Relaxed crystal structures

ZrNbO3N (P21), relaxed in HSE06:
{"group": "P2_1", "cell": {"a": 5.062, "b": 5.09, "c": 5.284, "beta": 99.08}, "sites": [["Nb", "2a", 0.2896, 0.045, 0.9662], ["Zr", "2a", 0.7209, 0.9488, 0.5344], ["O", "2a", 0.0577, 0.2856, 0.1041], ["O", "2a", 0.9257, 0.6482, 0.3888], ["N", "2a", 0.4511, 0.7555, 0.204], ["O", "2a", 0.5513, 0.2439, 0.275]]}

ZrNbO3N (P21/c), relaxed in HSE06:
{"group": "P2_1/c", "cell": {"a": 10.113, "b": 5.106, "c": 5.236, "beta": 99.61}, "sites": [["Nb", "4e", 0.9, 0.0469, 0.2218], ["N", "4e", 0.9729, 0.756, 0.4725], ["O", "4e", 0.7868, 0.3124, 0.3545], ["Zr", "4e", 0.3836, 0.0424, 0.2079], ["O", "4e", 0.2761, 0.3361, 0.3438], ["O", "4e", 0.4774, 0.756, 0.4792]]}

ZrNbO3N (P21/c), relaxed in HSE06:
{"group": "P2_1/c", "cell": {"a": 9.882, "b": 5.154, "c": 5.03, "beta": 91.54}, "sites": [["Nb", "4e", 0.897, 0.0375, 0.2426], ["O", "4e", 0.7909, 0.3606, 0.1104], ["N", "4e", 0.9748, 0.7396, 0.4969], ["Zr", "4e", 0.3792, 0.4712, 0.7426], ["O", "4e", 0.2819, 0.1217, 0.8572], ["O", "4e", 0.4817, 0.7597, 0.5035]]}

Zr3TiNb4O12N4 (P1), relaxed in HSE06:
{"group": "P1", "cell": {"a": 10.045, "b": 5.058, "c": 5.222, "alpha": 89.56, "beta": 99.34, "gamma": 89.43}, "sites": [["Nb", "1a", 0.9, 0.047, 0.222], ["Nb", "1a", 0.1034, 0.5423, 0.2764], ["Nb", "1a", 0.1039, 0.9473, 0.7776], ["Nb", "1a", 0.9014, 0.4523, 0.7209], ["N", "1a", 0.9758, 0.7521, 0.4707], ["N", "1a", 0.0312, 0.2513, 0.027], ["N", "1a", 0.0308, 0.2413, 0.5267], ["N", "1a", 0.9775, 0.7418, 0.9728], ["O", "1a", 0.7879, 0.3118, 0.3588], ["O", "1a", 0.224, 0.7997, 0.1421], ["O", "1a", 0.2154, 0.6756, 0.6369], ["O", "1a", 0.7879, 0.1936, 0.8612], ["Ti", "1a", 0.3758, 0.0413, 0.2018], ["Zr", "1a", 0.6123, 0.5453, 0.2947], ["Zr", "1a", 0.616, 0.9599, 0.7941], ["Zr", "1a", 0.3878, 0.4505, 0.7183], ["O", "1a", 0.2841, 0.3016, 0.3435], ["O", "1a", 0.7271, 0.8325, 0.1547], ["O", "1a", 0.7258, 0.6736, 0.6522], ["O", "1a", 0.2805, 0.1505, 0.8544], ["O", "1a", 0.472, 0.7815, 0.4649], ["O", "1a", 0.5151, 0.2378, 0.0466], ["O", "1a", 0.5332, 0.2675, 0.5474], ["O", "1a", 0.4803, 0.7331, 0.9733]]}

ZrNbO3N (Pca21), relaxed in HSE06:
{"group": "Pca2_1", "cell": {"a": 5.173, "b": 9.906, "c": 5.024}, "sites": [["Nb", "4a", 0.0328, 0.8959, 0.245], ["O", "4a", 0.356, 0.7846, 0.0974], ["N", "4a", 0.7691, 0.9795, 0.4976], ["Zr", "4a", 0.9777, 0.6225, 0.7787], ["O", "4a", 0.6288, 0.7232, 0.6439], ["O", "4a", 0.276, 0.5136, 0.5333]]}

ZrNbO3N (Pca21), relaxed in HSEsol:
{"group": "Pca2_1", "cell": {"a": 5.131, "b": 9.851, "c": 4.995}, "sites": [["Nb", "4a", 0.0338, 0.8962, 0.245], ["O", "4a", 0.3551, 0.7852, 0.0982], ["N", "4a", 0.7657, 0.9782, 0.4983], ["Zr", "4a", 0.9777, 0.6224, 0.7809], ["O", "4a", 0.629, 0.7222, 0.6476], ["O", "4a", 0.2735, 0.5143, 0.5361]]}

Zr3TiNb4O12N4 (P1), relaxed in HSE06:
{"group": "P1", "cell": {"a": 5.204, "b": 9.848, "c": 4.997, "alpha": 88.57, "beta": 91.27, "gamma": 90.26}, "sites": [["Nb", "1a", 0.033, 0.896, 0.245], ["Nb", "1a", 0.9714, 0.1066, 0.7373], ["Nb", "1a", 0.5329, 0.105, 0.239], ["Nb", "1a", 0.4727, 0.8919, 0.7559], ["O", "1a", 0.3676, 0.7907, 0.1156], ["O", "1a", 0.6493, 0.2199, 0.5691], ["O", "1a", 0.8483, 0.2233, 0.07], ["O", "1a", 0.131, 0.7673, 0.6115], ["N", "1a", 0.7789, 0.9796, 0.4946], ["N", "1a", 0.2272, 0.0203, 0.9971], ["N", "1a", 0.2789, 0.0127, 0.499], ["N", "1a", 0.7282, 0.9841, 0.9947], ["Ti", "1a", 0.9619, 0.6306, 0.7875], ["Zr", "1a", 0.0331, 0.385, 0.2609], ["Zr", "1a", 0.4943, 0.3745, 0.7712], ["Zr", "1a", 0.5379, 0.6233, 0.272], ["O", "1a", 0.6248, 0.7218, 0.648], ["O", "1a", 0.363, 0.2753, 0.119], ["O", "1a", 0.1366, 0.2716, 0.6205], ["O", "1a", 0.8823, 0.7255, 0.1217], ["O", "1a", 0.3264, 0.4919, 0.4814], ["O", "1a", 0.7243, 0.4892, 0.0308], ["O", "1a", 0.8256, 0.5018, 0.5367], ["O", "1a", 0.2155, 0.5232, -0.0158]]}

Zr7TiNb8O24N8 (P1), relaxed in HSE06:
{"group": "P1", "cell": {"a": 10.364, "b": 9.871, "c": 5.01, "alpha": 89.45, "beta": 90.36, "gamma": 90.08}, "sites": [["Nb", "1a", 0.0165, 0.896, 0.245], ["Nb", "1a", 0.515, 0.895, 0.2404], ["Nb", "1a", 0.4847, 0.1051, 0.7404], ["Nb", "1a", 0.9836, 0.1046, 0.7409], ["Nb", "1a", 0.2675, 0.1045, 0.242], ["Nb", "1a", 0.7643, 0.1046, 0.2419], ["Nb", "1a", 0.2338, 0.8961, 0.7462], ["Nb", "1a", 0.7355, 0.8917, 0.7516], ["O", "1a", 0.1807, 0.7854, 0.0994], ["O", "1a", 0.6813, 0.7902, 0.1156], ["O", "1a", 0.3225, 0.2176, 0.5859], ["O", "1a", 0.8222, 0.2166, 0.5852], ["O", "1a", 0.4258, 0.2197, 0.0828], ["O", "1a", 0.9273, 0.2151, 0.0917], ["O", "1a", 0.0731, 0.7834, 0.5946], ["O", "1a", 0.5638, 0.768, 0.6197], ["N", "1a", 0.3863, 0.9789, 0.4956], ["N", "1a", 0.8859, 0.9789, 0.4953], ["N", "1a", 0.1149, 0.0198, 0.9947], ["N", "1a", 0.6136, 0.0209, 0.998], ["N", "1a", 0.1359, 0.0206, 0.4956], ["N", "1a", 0.6359, 0.0122, 0.4991], ["N", "1a", 0.3654, 0.9805, 0.9964], ["N", "1a", 0.8635, 0.9815, 0.9944], ["Ti", "1a", 0.4785, 0.6304, 0.7854], ["Zr", "1a", 0.9912, 0.6206, 0.7756], ["Zr", "1a", 0.0117, 0.3759, 0.2749], ["Zr", "1a", 0.5128, 0.3849, 0.2666], ["Zr", "1a", 0.2433, 0.3763, 0.7819], ["Zr", "1a", 0.7384, 0.3786, 0.7644], ["Zr", "1a", 0.263, 0.6228, 0.2826], ["Zr", "1a", 0.7629, 0.621, 0.2662], ["O", "1a", 0.3149, 0.7225, 0.6485], ["O", "1a", 0.8121, 0.7215, 0.6433], ["O", "1a", 0.1842, 0.2756, 0.1384], ["O", "1a", 0.6833, 0.2774, 0.1278], ["O", "1a", 0.0657, 0.2761, 0.6408], ["O", "1a", 0.5654, 0.2729, 0.6264], ["O", "1a", 0.438, 0.7224, 0.1256], ["O", "1a", 0.9383, 0.7237, 0.1377], ["O", "1a", 0.1434, 0.5111, 0.5327], ["O", "1a", 0.6478, 0.5022, 0.4935], ["O", "1a", 0.3602, 0.4875, 0.0415], ["O", "1a", 0.8615, 0.4852, 0.0243], ["O", "1a", 0.3989, 0.4955, 0.5453], ["O", "1a", 0.8937, 0.4882, 0.526], ["O", "1a", 0.1125, 0.5138, 0.0326], ["O", "1a", 0.6059, 0.5221, -0.0066]]}

Zr7TiNb8O24N8 (P1), relaxed in HSE06:
{"group": "P1", "cell": {"a": 10.075, "b": 10.168, "c": 5.225, "alpha": 89.84, "beta": 99.55, "gamma": 89.83}, "sites": [["Nb", "1a", 0.9, 0.0235, 0.222], ["Nb", "1a", 0.8985, 0.5251, 0.2199], ["Nb", "1a", 0.1, 0.2734, 0.2765], ["Nb", "1a", 0.1017, 0.7739, 0.2775], ["Nb", "1a", 0.1013, 0.4759, 0.775], ["Nb", "1a", 0.1016, 0.9767, 0.7803], ["Nb", "1a", 0.9002, 0.2266, 0.7223], ["Nb", "1a", 0.8998, 0.7275, 0.7187], ["N", "1a", 0.974, 0.3781, 0.4705], ["N", "1a", 0.9729, 0.878, 0.4723], ["N", "1a", 0.0286, 0.1279, 0.0277], ["N", "1a", 0.0281, 0.628, 0.0247], ["N", "1a", 0.0293, 0.1222, 0.5279], ["N", "1a", 0.0275, 0.6224, 0.5248], ["N", "1a", 0.9739, 0.3724, 0.9717], ["N", "1a", 0.9751, 0.8726, 0.9729], ["O", "1a", 0.7876, 0.1561, 0.3572], ["O", "1a", 0.7861, 0.6582, 0.3526], ["O", "1a", 0.2171, 0.4001, 0.1399], ["O", "1a", 0.2193, 0.9095, 0.149], ["O", "1a", 0.2146, 0.3402, 0.6376], ["O", "1a", 0.2123, 0.8425, 0.6457], ["O", "1a", 0.7864, 0.0958, 0.8583], ["O", "1a", 0.7868, 0.5949, 0.8532], ["Ti", "1a", 0.3743, 0.0243, 0.2033], ["Zr", "1a", 0.3846, 0.5212, 0.207], ["Zr", "1a", 0.6146, 0.2691, 0.2954], ["Zr", "1a", 0.6123, 0.7758, 0.2881], ["Zr", "1a", 0.6167, 0.4794, 0.7918], ["Zr", "1a", 0.6134, 0.98, 0.7915], ["Zr", "1a", 0.3866, 0.2257, 0.7149], ["Zr", "1a", 0.3844, 0.7308, 0.7061], ["O", "1a", 0.2822, 0.1548, 0.3435], ["O", "1a", 0.2756, 0.6675, 0.3402], ["O", "1a", 0.7241, 0.4179, 0.1559], ["O", "1a", 0.7249, 0.9185, 0.1546], ["O", "1a", 0.7254, 0.3338, 0.6551], ["O", "1a", 0.7212, 0.8338, 0.6537], ["O", "1a", 0.2789, 0.079, 0.8575], ["O", "1a", 0.277, 0.5803, 0.8397], ["O", "1a", 0.4767, 0.3793, 0.4806], ["O", "1a", 0.4707, 0.8872, 0.4643], ["O", "1a", 0.5153, 0.1224, 0.038], ["O", "1a", 0.5226, 0.6276, 0.0199], ["O", "1a", 0.5273, 0.127, 0.5348], ["O", "1a", 0.523, 0.625, 0.5191], ["O", "1a", 0.4791, 0.3695, 0.9796], ["O", "1a", 0.4761, 0.8716, 0.9729]]}

Zr3TiNb4O12N4 (Cm), relaxed in HSE06:
{"group": "Cm", "cell": {"a": 7.735, "b": 7.937, "c": 10.259, "beta": 90.33}, "sites": [["Zr", "2a", 0, 0, 0], ["Zr", "4b", 0.0021, 0.2519, 0.2523], ["Ti", "2a", 0.5003, 0, 0.0028], ["Nb", "2a", 0.258, 0, 0.7424], ["Nb", "2a", 0.7508, 0, 0.742], ["Nb", "4b", 0.2463, 0.2497, 0.523], ["O", "2a", 0.0018, 0, 0.2031], ["O", "2a", 0.2596, 0, 0.9546], ["O", "2a", 0.4971, 0, 0.7984], ["O", "2a", 0.5032, 0, 0.196], ["O", "2a", 0.739, 0, 0.9546], ["O", "2a", 0.995, 0, 0.7935], ["O", "4b", 0.0059, 0.2483, 0.4684], ["O", "4b", 0.2528, 0.2492, 0.3111], ["O", "4b", 0.4996, 0.2425, 0.0449], ["N", "2a", 0.2819, 0, 0.5526], ["N", "2a", 0.7739, 0, 0.5519], ["N", "4b", 0.2236, 0.2494, 0.7129]]}
